Relaxed structures: In0.0625Al0.75Ga0.1875Sb/In0.25Ga0.75Sb on GaSb(110)

Each layer is strained to the substrate's lattice, and an alloy is one quasirandom cell.

Bulk In0.0625Al0.75Ga0.1875Sb, strained in its (110) plane (12 Al, 3 Ga, 1 In and 16 Sb atoms), relaxed in r2SCAN+rVV10:
32
Lattice="8.6394 0 0 0 12.218 0 0 0 8.801" pbc="T T T"
Al 0.003 0.009 1.1
Al 4.317 0.007 1.099
Sb 2.236 4.49 1.089
Sb 6.4 4.497 1.1
In 0.002 6.121 1.098
Al 4.316 6.114 1.096
Sb 2.157 10.677 1.101
Sb 6.483 10.68 1.099
Sb -0.001 1.511 3.309
Sb 4.32 1.503 3.31
Al 2.165 3.043 3.318
Al 6.473 3.045 3.32
Sb 4.316 7.625 3.301
Al 2.17 9.191 3.318
Al 6.467 9.191 3.318
Sb 0 7.688 3.395
Ga 0.003 0.015 5.504
Al 4.317 0.018 5.501
Sb 2.155 4.572 5.509
Sb 6.486 4.582 5.5
Ga 0.004 6.108 5.506
Al 4.319 6.119 5.504
Sb 2.163 10.71 5.5
Sb 6.476 10.714 5.502
Sb 8.638 7.693 7.609
Sb 0.009 1.518 7.693
Sb 4.317 1.508 7.69
Ga 2.17 3.039 7.679
Al 6.475 3.048 7.681
Sb 4.319 7.63 7.7
Al 2.171 9.193 7.684
Al 6.467 9.194 7.684

A superlattice of the two layers (24 Al, 30 Ga, 10 In and 64 Sb atoms), relaxed in r2SCAN:
128
Lattice="8.6394 0 0 0 12.218 0 0 0 35.3786" pbc="T T T"
Al 0 0.017 1.109
Al 4.32 0.013 1.071
Sb 2.241 4.487 1.092
Sb 6.399 4.503 1.109
In 0.005 6.125 1.058
Al 4.316 6.117 1.09
Sb 2.157 10.692 1.112
Sb 6.482 10.69 1.078
Sb 0 1.519 3.311
Sb 4.322 1.505 3.293
Al 2.169 3.046 3.32
Al 6.473 3.049 3.322
Sb 4.319 7.633 3.292
Al 2.172 9.195 3.315
Al 6.47 9.195 3.296
Sb 0.003 7.688 3.37
Ga 0.003 0.018 5.495
Al 4.32 0.022 5.49
Sb 2.159 4.583 5.502
Sb 6.486 4.592 5.493
Ga 0.005 6.118 5.494
Al 4.321 6.128 5.493
Sb 2.165 10.715 5.494
Sb 6.478 10.714 5.488
Sb 0.001 7.695 7.611
Sb 0.01 1.53 7.674
Sb 4.321 1.513 7.684
Ga 2.174 3.049 7.669
Al 6.476 3.058 7.668
Sb 4.322 7.638 7.686
Al 2.173 9.196 7.672
Al 6.47 9.198 7.674
Al 0.004 0.012 9.866
Al 4.321 0.01 9.896
Sb 2.241 4.501 9.879
Sb 6.401 4.509 9.883
In 0.004 6.137 9.922
Al 4.32 6.127 9.884
Sb 2.158 10.686 9.879
Sb 6.487 10.684 9.891
Sb 0.001 1.51 12.065
Sb 4.324 1.49 12.122
Al 2.171 3.034 12.091
Al 6.474 3.038 12.084
Sb 4.319 7.655 12.077
Al 2.172 9.214 12.099
Al 6.47 9.215 12.126
Sb 0.004 7.709 12.229
Sb 6.481 4.6 14.234
Ga 0.005 0.028 14.263
Al 4.318 0.033 14.346
Sb 2.165 4.581 14.262
Ga 0.007 6.112 14.342
Al 4.318 6.122 14.254
Sb 2.162 10.717 14.288
Sb 6.482 10.721 14.331
Sb 0.006 1.61 16.383
Al 6.471 3.106 16.425
Al 2.173 9.141 16.429
Sb 4.326 1.55 16.538
Ga 2.179 3.1 16.462
Sb 0.001 7.629 16.515
Sb 4.323 7.606 16.457
Al 6.47 9.144 16.484
Sb 2.157 4.643 18.617
Sb 6.487 4.619 18.601
Sb 2.243 10.643 18.59
Ga 4.335 6.135 18.672
Ga 8.628 6.143 18.702
Sb 6.395 10.555 18.73
Ga 4.34 12.189 18.686
In 8.614 12.212 18.657
Sb 4.319 1.336 20.946
In 2.185 3.089 20.94
In 6.455 3.088 20.941
Sb 0.001 1.418 21.037
Sb 4.392 7.518 20.952
Sb 8.556 7.546 20.957
Ga 6.458 9.133 20.98
In 2.167 9.168 20.952
Sb 2.171 4.655 23.247
Ga 4.329 6.143 23.211
Ga 8.626 6.14 23.213
Sb 6.474 10.645 23.191
Ga 4.336 12.198 23.217
Ga 8.617 12.198 23.231
Sb 6.465 4.638 23.259
Sb 2.158 10.726 23.271
Sb 8.625 1.61 25.313
Sb 4.335 1.529 25.382
Ga 2.18 3.083 25.369
Ga 6.458 3.087 25.371
Sb 4.318 7.639 25.379
Sb 8.637 7.667 25.378
Ga 2.173 9.15 25.374
Ga 6.462 9.15 25.379
Sb 2.155 4.632 27.519
Sb 6.479 4.612 27.513
Ga 8.625 6.136 27.538
Sb 2.239 10.648 27.518
Ga 4.34 12.191 27.547
In 8.613 0.005 27.596
Ga 4.329 6.129 27.565
Sb 6.396 10.564 27.606
Sb 4.318 1.358 29.8
Sb 8.552 7.527 29.798
Ga 6.455 9.116 29.842
In 2.182 3.108 29.864
In 6.455 3.107 29.872
Sb 4.392 7.493 29.858
In 2.167 9.146 29.864
Sb -0.001 1.434 29.977
Sb 6.466 10.645 32.039
Ga 4.336 12.196 32.047
Ga 4.333 6.146 32.139
Ga 8.624 6.146 32.063
Sb 6.473 4.632 32.211
Sb 2.164 4.66 32.182
Sb 2.164 10.733 32.164
Ga 8.612 12.189 32.152
Sb 4.328 1.497 34.218
Sb 0.001 7.74 34.164
Sb 8.63 1.529 34.294
Ga 2.175 3.03 34.265
Ga 6.464 3.035 34.303
Sb 4.318 7.67 34.296
Ga 2.177 9.209 34.302
Ga 6.46 9.205 34.255
